Relaxed structures from a DFT study of an O vacancy near the interface of amorphous HfO2 on amorphous InGaZnO4

They can include metastable forms and reference structures, such as a clean host or a free molecule. Learned potentials proposed many of the starting structures, and made any amorphous part.

A periodic cell (Ga40Hf80In40O319Zn40, charge +1, net moment 1 μB), relaxed in HSE06:
519
Lattice="11 11 0 -11 11 0 0 0 26.3517" pbc="T T T"
O -4.947 8.419 0.111
O 6.054 8.42 0.1
O -3.128 12.075 0.058
O 7.885 12.057 0.057
In -9.285 9.328 0.247
In 1.716 9.324 0.245
O 4.378 5.729 0.421
O 4.369 16.73 0.43
O -5.818 11.093 0.472
O 5.172 11.103 0.472
Ga 0.876 4.336 0.718
O -7.567 8.294 0.663
O 3.431 8.283 0.654
Ga 0.87 15.34 0.722
In -1.455 2.146 0.888
O -0.608 5.604 0.874
In -1.465 13.158 0.891
O -0.6 16.624 0.891
Zn -5.76 13.03 1.002
Zn 5.217 13.037 1.01
O 0.195 7.971 1.125
O 0.187 18.991 1.126
O -3.35 9.795 1.518
O 7.664 9.785 1.508
Zn -4.037 7.478 1.585
Zn 6.973 7.5 1.585
O -3.818 5.415 1.691
O -3.813 16.429 1.675
In -6.153 9.577 1.819
In 4.834 9.57 1.798
O 0.729 10.298 1.848
In -1.31 9.536 1.859
O -10.246 10.305 1.868
In -9.109 12.047 1.918
In 1.868 12.047 1.911
In -1.294 20.565 1.867
O 0.783 2.854 1.998
O 1.85 5.382 1.968
Zn 7.266 11.603 2.044
O 0.76 13.851 1.991
O 1.844 16.379 1.982
Zn -3.73 11.601 2.088
Ga -1.998 5.508 2.208
In 3.633 6.614 2.179
O -7.346 13.156 2.206
O 3.636 13.156 2.209
Ga -1.998 16.516 2.216
In 3.626 17.62 2.182
O -2.231 7.444 2.307
O -2.225 18.451 2.313
O -4.402 13.424 2.396
O 6.603 13.428 2.373
Ga 0.646 6.766 2.466
Ga 0.64 17.774 2.46
O -1.761 3.664 2.624
O 9.261 11.874 2.643
O -1.769 14.678 2.627
O -1.764 11.892 2.661
O -5.658 7.754 2.772
O 5.346 7.755 2.77
O 3.193 10.444 2.801
O -7.787 10.458 2.826
Zn 2.94 3.786 2.885
Zn 2.965 14.793 2.908
Zn -4.817 15.23 2.883
Zn 6.18 15.225 2.93
O 1.98 7.829 3.111
O 1.975 18.834 3.116
O -5.147 10.847 3.419
O 5.845 10.847 3.369
O 4.498 4.902 3.461
O 4.494 15.933 3.487
O -0.546 5.924 3.626
Ga -9.345 9.627 3.572
Ga 1.627 9.62 3.552
O -0.542 16.93 3.634
Zn -6.756 11.948 3.719
Zn 4.219 11.919 3.701
In 0.091 3.844 3.793
Zn 8.141 13.458 3.821
In 0.101 14.854 3.791
O -0.732 9.286 3.917
Zn -2.846 13.471 3.855
O -0.731 20.307 3.93
O -9.788 11.616 4.115
O 1.198 11.594 4.085
O -3.36 5.989 4.543
In -1.916 7.598 4.513
O -3.363 16.992 4.545
In -1.919 18.611 4.495
O 1.982 4.015 4.573
In -0.838 11.352 4.577
In 10.187 11.371 4.596
O 1.995 15.002 4.582
In -5.228 7.168 4.729
In 5.776 7.183 4.735
Ga 6.832 10.386 4.817
O 3.675 6.845 4.948
Ga -4.189 10.372 4.888
O -3.752 8.637 5.001
O 7.255 8.655 4.985
O 6.762 14.293 5.015
O 3.672 17.886 4.982
O -0.817 13.585 5.137
O -4.207 14.266 5.083
O -0.818 2.642 5.198
O 8.159 11.693 5.199
O -2.841 11.645 5.271
O 2.049 9.438 5.407
O -8.926 9.463 5.431
O -7.258 12.699 5.42
O 3.722 12.659 5.404
In 3.616 4.844 5.529
In 3.57 15.898 5.577
Ga -3.771 4.822 5.904
Ga -3.759 15.828 5.914
Zn 5.411 13.189 6.019
Ga 2.975 8.028 6.112
In -8.988 11.621 6.101
In 1.979 11.602 6.069
Zn -5.564 13.154 6.091
Ga -7.995 8.066 6.171
O -5.387 5.626 6.325
O 5.62 5.63 6.323
O 5.951 11.115 6.279
O -5.041 11.086 6.377
O -1.112 18.502 6.434
O -1.107 7.503 6.459
O -0.07 10.73 6.491
O -0.058 21.714 6.519
O 4.716 8.499 6.727
Zn 0.361 19.783 6.723
O -6.273 8.51 6.796
Zn 0.364 8.795 6.761
Ga -0.403 3.042 6.947
Ga -0.371 13.987 6.877
Ga 7.715 12.019 7.036
Ga -3.266 11.985 7.113
O 0.137 15.709 7.135
O 0.03 4.756 7.436
O -2.689 4.892 7.401
O 1.791 7.446 7.367
Ga 4.785 10.213 7.377
O -2.672 15.93 7.418
Ga -1.14 17.003 7.431
O 1.785 18.466 7.383
O 3.238 4.535 7.534
Ga -6.153 10.177 7.541
O 0.937 1.89 7.591
Ga -1.265 6.102 7.588
O 0.983 12.893 7.599
O 3.243 15.599 7.601
Zn -5.443 6.987 7.738
Zn 5.46 6.966 7.741
O 3.057 10.708 7.696
O -4.532 13.248 7.746
O 6.468 13.289 7.66
O -1.823 2.139 7.8
O -7.906 10.74 7.76
O -1.813 13.2 7.78
O 8.397 10.54 7.917
Zn 1.693 5.636 8.078
O -2.541 10.625 8.121
Zn 1.664 16.648 8.133
In 10.308 11.325 8.439
In -0.589 11.382 8.438
O -3.796 7.296 8.691
O 7.077 7.33 8.768
In -3.212 3.495 8.94
O 0.621 9.555 8.865
O 0.532 20.461 8.901
O 5.611 10.512 8.966
In -3.208 14.502 8.95
In 7.349 9.281 9.072
O -5.248 10.447 9.092
Zn 2.033 13.277 9.139
O -0.337 17.387 9.127
Zn 1.912 2.279 9.152
Ga 4.094 4.512 9.229
O 4.47 6.428 9.288
O -6.471 6.491 9.303
O -0.752 6.684 9.328
In -3.433 9.203 9.274
Ga -8.684 10.009 9.293
Ga 2.41 10 9.307
Ga 4.159 15.599 9.29
Zn 5.466 12.498 9.379
Zn -5.503 12.475 9.464
O -7.194 13.657 9.517
O 3.918 13.737 9.512
O -5.026 15.364 9.899
O -7.377 8.957 10.019
O 6.096 15.522 10.02
Ga 0.096 19.06 9.987
O 2.349 5.418 10.069
Ga -0.089 8.337 10.07
O 3.712 8.957 10.112
O 2.425 16.445 10.167
O -9.059 11.439 10.337
O 2.191 11.496 10.295
O -3.772 12.995 10.323
O 7.132 13.038 10.269
O 9.761 11.384 10.427
O -0.878 11.993 10.379
O -1.938 3.955 10.59
In 6.302 6.369 10.556
In -4.646 6.618 10.557
Ga 3.172 7.152 10.572
O -1.707 9.047 10.606
Ga 3.227 18.177 10.609
O -2.226 15.322 10.733
Ga -1.229 16.855 10.729
Ga -1.367 5.692 10.782
O -1.54 18.735 10.848
O 1.189 2.781 10.89
O 1.395 13.794 10.931
O 1.425 7.94 11.065
O -4.505 8.797 11.079
O 6.946 9.598 11.071
Ga -6.052 9.91 11.061
Ga 5.015 9.99 11.116
O 1.488 18.901 11.172
O -6.035 11.753 11.264
O 5.082 11.811 11.314
In 7.91 11.546 11.418
In -2.611 11.675 11.37
Zn 0.381 0.47 11.525
In -7.761 12.829 11.533
Ga 1.622 4.42 11.564
O -2.81 6.444 11.612
Zn 0.665 11.678 11.552
In 3.379 12.898 11.569
Zn 6.686 14.367 11.714
Ga 1.735 15.427 11.68
Zn -4.33 14.263 11.76
O 0.003 5.296 11.916
O 4.527 6.728 11.907
O -6.405 6.775 11.934
O -0.018 16.193 11.95
O 3.375 3.919 12.095
O 3.563 14.953 12.107
In -1.237 3.202 12.486
In -2.387 8.458 12.546
O 0.326 9.995 12.548
In -1.243 14.32 12.523
In -2.072 19.662 12.646
O -0.047 20.765 12.604
O -6.688 9.492 12.761
O 4.555 9.487 12.824
Ga 4.384 5.176 12.89
O -3.045 13.163 12.911
O 7.845 13.159 12.91
Ga 4.471 16.251 12.93
Ga 1.077 8.362 12.96
O -2.889 10.516 13.002
Ga 1.047 19.278 13.046
O -0.215 1.549 13.141
O 8.228 10.587 13.24
O -0.207 12.639 13.174
O -4.981 15.356 13.158
O 6.19 15.554 13.192
O -8.39 12 13.313
O 2.69 12.018 13.326
O 2.035 6.717 13.445
O -0.582 7.538 13.369
Zn 5.75 8.226 13.526
Zn -5.448 8.281 13.452
O 2.048 17.659 13.485
O 1.131 3.925 13.578
O 7.498 7.569 13.599
O 1.321 14.923 13.598
O -0.562 18.416 13.62
Zn -3.239 5.82 13.721
O -3.747 7.658 13.832
Zn -0.693 10.763 13.93
O -1.613 4.626 13.974
Hf 0.25 5.75 14.101
Zn 3.404 10.328 14.116
Zn -7.652 10.354 14.134
Zn 10.253 10.844 14.06
O -1.412 15.475 14.196
Hf 0.273 16.649 14.221
Hf 1.44 2.154 14.441
Hf 1.46 13.114 14.459
Hf -3.56 11.963 14.64
O 4.294 5.519 14.733
O 1.963 8.886 14.69
Hf 7.469 12.001 14.732
O 1.9 19.884 14.696
O 4.244 16.496 14.762
O -5.278 13.277 15.097
O 5.691 13.277 15.138
Hf 3.056 7.148 15.243
Zn -2.62 17.978 15.21
O -6.273 8.212 15.293
O 4.855 8.188 15.299
Hf -5.199 15.288 15.31
Hf 3.019 18.136 15.274
O -2.007 10.879 15.375
Hf 5.694 15.251 15.432
O -10.324 11.328 15.519
O 0.69 11.292 15.497
O 8.985 10.942 15.586
O -3.644 5.237 15.693
O -4.9 10.826 15.705
O 8.509 13.417 15.747
O 1.686 5.709 15.808
O 6.106 10.853 15.759
O -2.554 13.34 15.753
O -8.114 13.621 15.819
O -3.607 16.34 15.847
O 0.149 2.816 15.925
O -0.761 6.041 15.893
O 2.895 13.606 15.864
O 1.595 16.688 15.874
O 3.392 10.727 16.04
O -7.627 10.757 16.042
O 0.151 13.751 15.978
O -0.925 17.112 16.006
Hf -1.8 4.327 16.192
Hf -1.742 15.182 16.266
Hf -6.455 12.302 16.501
O 7.731 8.244 16.633
Hf -0.965 12.112 16.58
Hf 4.535 12.269 16.554
Hf -0.928 1.218 16.674
Hf 1.398 9.742 16.689
Hf -9.623 9.764 16.688
Hf -5.142 9.034 16.761
Hf 5.912 9.055 16.783
O -3.455 8.075 16.929
O 2.516 7.887 17.116
O -0.121 8.271 17.125
O 2.436 18.872 17.119
O -0.134 19.313 17.123
O -5.572 15.22 17.296
Hf 1.777 3.352 17.449
Hf 0.635 6.414 17.43
O 5.416 15.293 17.365
Hf 1.786 14.353 17.495
Hf 0.626 17.462 17.518
O -0.107 4.351 17.641
O -0.093 15.36 17.638
O -0.483 10.594 17.831
O -5.893 7.394 17.884
O 5.284 7.39 17.882
O 10.488 10.624 17.901
O -2.669 4.649 17.966
O -5.163 12.433 18.034
O -2.661 15.495 18.027
Hf -1.917 8.76 18.123
O 5.864 12.472 18.067
Hf -1.896 19.813 18.134
Hf -4.241 6.112 18.175
O -7.541 13.28 18.247
Hf -4.249 16.935 18.166
O -8.704 10.258 18.336
O 2.293 10.295 18.339
O -1.6 12.973 18.299
O 3.493 13.284 18.271
O -1.69 2.005 18.36
O 2.118 5.156 18.531
O -5.861 9.881 18.524
O 5.123 9.91 18.513
O 1.017 1.938 18.566
O -2.998 10.408 18.557
O 7.947 10.379 18.606
O 2.119 16.155 18.565
O 1.063 13.021 18.715
Hf -7.43 8.492 19.006
Hf 3.584 8.507 19.02
O -2.848 18.169 19.043
Hf -5.795 14.164 19.141
O -2.858 7.205 19.196
Hf 5.233 14.221 19.176
Hf -1.16 3.818 19.313
O -0.396 6.13 19.315
Hf -1.127 14.769 19.334
O -0.392 17.09 19.334
Hf -1.314 11.409 19.649
O 1.661 18.746 19.639
O -5.147 5.297 19.721
O 1.685 7.778 19.657
Hf -4.677 11.229 19.749
Hf 9.661 11.459 19.689
Hf -8.452 11.832 19.669
Hf 2.575 11.852 19.694
O -5.131 16.178 19.713
Hf 6.313 11.255 19.767
O -0.999 8.94 19.97
O -1.013 19.852 19.991
O -4.17 13.447 20.161
O 6.847 13.515 20.193
O -6.458 12.249 20.35
Hf 1.398 5.779 20.358
O 4.565 12.276 20.384
Hf 1.403 16.751 20.404
O -2.358 4.799 20.544
O 4.277 7.54 20.622
O -8.017 9.906 20.602
O 3.028 9.901 20.597
O -10.49 11.156 20.602
O 0.541 11.158 20.613
O -2.336 15.776 20.563
O 0.455 4.036 20.701
O -6.739 7.588 20.654
O -1.291 2.234 20.79
O -1.283 13.188 20.764
O -6.839 14.805 20.792
O 4.169 14.834 20.802
O 0.457 15.025 20.756
Hf -1.731 6.711 20.909
O -2.881 11.152 20.92
Hf -1.736 17.722 20.871
Hf 0.814 9.113 21.024
O 8.103 11.188 20.95
Hf 0.813 20.104 21.024
O -5.011 9.92 21.441
O 5.986 9.916 21.437
O -8.736 12.984 21.366
O 2.288 12.984 21.406
Hf 4.66 5.688 21.614
Hf 4.683 16.72 21.609
O 0.181 7.035 21.733
Hf -3.495 14.536 21.706
O 0.179 18.02 21.735
Hf -3.452 3.56 21.755
O -3.117 18.827 21.814
Hf 0.393 2.263 21.893
O -3.083 7.829 21.87
Hf 0.398 13.221 21.883
O 2.545 5.923 21.985
O 2.562 16.941 22.005
Hf -6.813 9.22 22.249
O -4.481 5.212 22.301
Hf 4.192 9.224 22.261
Hf -6.882 13.314 22.315
Hf 4.136 13.334 22.335
O -4.486 16.203 22.282
Hf -3.095 9.78 22.402
Hf 7.901 9.767 22.391
O 2.092 8.683 22.59
O -0.933 9.556 22.577
O 2.077 19.688 22.593
O -0.936 20.549 22.564
O -6.968 11.216 22.835
O 4.043 11.218 22.846
O -2.037 5.638 22.862
O -4.852 13.418 22.869
O 6.172 13.434 22.889
O -2.026 16.696 22.862
O -5.906 7.389 23.087
O 5.079 7.385 23.077
O 4.144 4.276 23.212
O -2.318 13.928 23.23
O 4.155 15.286 23.22
O -2.284 2.904 23.273
Hf 1.539 6.963 23.447
O 0.598 0.827 23.452
O 0.412 3.409 23.533
O 0.611 11.812 23.462
O 0.389 14.382 23.528
Hf -3.74 17.724 23.542
Hf 1.533 17.971 23.461
Hf -3.74 6.728 23.567
O -2.49 11.126 24.016
O 8.509 11.109 24.016
O -3.742 8.768 24.121
O 7.261 8.756 24.1
O -7.753 13.1 24.286
O 3.258 13.11 24.301
Hf -1.316 15.43 24.326
Hf -1.313 4.432 24.361
Hf -0.605 10.421 24.376
Hf 10.397 10.415 24.365
O -7.033 9.265 24.492
O 3.971 9.266 24.497
O 0.104 6.03 24.593
O -4.886 11.317 24.575
O 6.119 11.313 24.58
Hf -3.697 13.004 24.568
Hf 7.313 12.995 24.581
O 0.1 17.025 24.597
O 2.961 6.341 24.69
O 2.958 17.349 24.702
O -5.1 5.86 24.896
O 0.621 8.637 24.891
Hf -6.88 11.235 24.867
Hf 4.12 11.239 24.875
O -5.103 16.855 24.872
O 0.623 19.633 24.891
Hf 1.201 2.057 25.008
Hf 1.192 13.068 25.01
Hf 3.997 4.361 25.178
Hf 3.989 15.365 25.182
O -2.492 6.345 25.254
Hf -6.414 7.431 25.316
Hf 4.586 7.426 25.305
O -2.507 17.347 25.263
O -2.766 3.606 25.612
O -2.767 14.611 25.581
O -5.445 14.08 25.735
O 5.552 14.089 25.749
Hf -3.726 10.038 25.79
Hf 7.287 10.025 25.776
O -0.206 0.796 25.918
O -0.259 3.331 25.937
Hf -0.837 7.282 25.858
O -1.695 9.252 25.895
O -0.216 11.818 25.921
O -0.271 14.353 25.933
Hf -0.844 18.277 25.859
O -1.693 20.246 25.878
O 2.259 3.688 26.004
O 2.25 14.694 26.004
O -8.624 11.381 26.119
O 2.369 11.378 26.118
Zn -4.17 4.803 26.248
Zn -4.136 15.84 26.22
